Zn2Y2Cu2As3P (Cm)

This crystal was derived from MgYCuP2 (P3m1; itself a constructed crystal) by replacing 75% of the P by As in an ordered pattern, then replacing Mg by Zn.

Method
We optimised the atoms and lattice with plane-wave r2SCAN, keeping the symmetry. For comparison we relaxed it with the hybrid HSE06 and PBEsol.

Computing times, on virtual CPUs of a shared Intel Xeon server
Method | k-points | One run
r2SCAN | 6×4×6 | 1.9 min on 2 CPUs
PBEsol | 6×4×6 | 2.4 min on 1 CPU
r2SCAN+D3(BJ) | 6×4×6 | 2.8 min on 1 CPU
HISS | 4×2×4 | 5.7 min on 1 CPU
HSE06 | 4×2×4 | 5.5 min on 1 CPU
One run is the wall time to compute the 10-atom cell from scratch, at fixed geometry with those k-points, plus any analysis of its bands, orbitals and charges, which differs between methods. Semilocal runs correct the energies, forces and stresses of HISS and HSE06 for a coarse k-mesh, and a single run's time leaves them out.

The formation energy's elemental references include orthorhombic P. The HSE06 k-mesh is coarse, which can put its gap about 0.1 eV off.

Structure
The crystal is monoclinic (Cm). Its primitive cell in JSON:
{"lattice_angstrom": [[-4.0612, 0.0, 0.0], [0.0, 7.0314, 0.0039], [2.0306, -3.5194, -6.6626]], "species": ["Zn", "Zn", "As", "As", "As", "P", "Cu", "Cu", "Y", "Y"], "fractional": [[0.8018, 0.1436, 0.6036], [0.3026, 0.6268, 0.6052], [0.6159, 0.9509, 0.2319], [0.1164, 0.4486, 0.2328], [0.3608, 0.027, 0.7217], [0.8626, 0.5292, 0.7251], [0.1671, 0.8338, 0.3342], [0.6781, 0.3458, 0.3562], [0.9955, 0.994, 0.9911], [0.4958, 0.497, 0.9915]]}

Stability
At 0 K, r2SCAN finds no imaginary vibration at the zone centre.

Properties
Band gap (eV): r2SCAN gives 0.17, HSE06 gives 0.52, PBEsol gives 0.00
Formation energy (eV/atom): r2SCAN gives −0.835, HSE06 gives −0.865, PBEsol gives −0.706
Volume per atom (Å³): r2SCAN gives 19.02, HSE06 gives 19.25, PBEsol gives 18.45
Bulk modulus (GPa): PBEsol gives 92

The r2SCAN gap is so narrow that the bands may be crossed or inverted.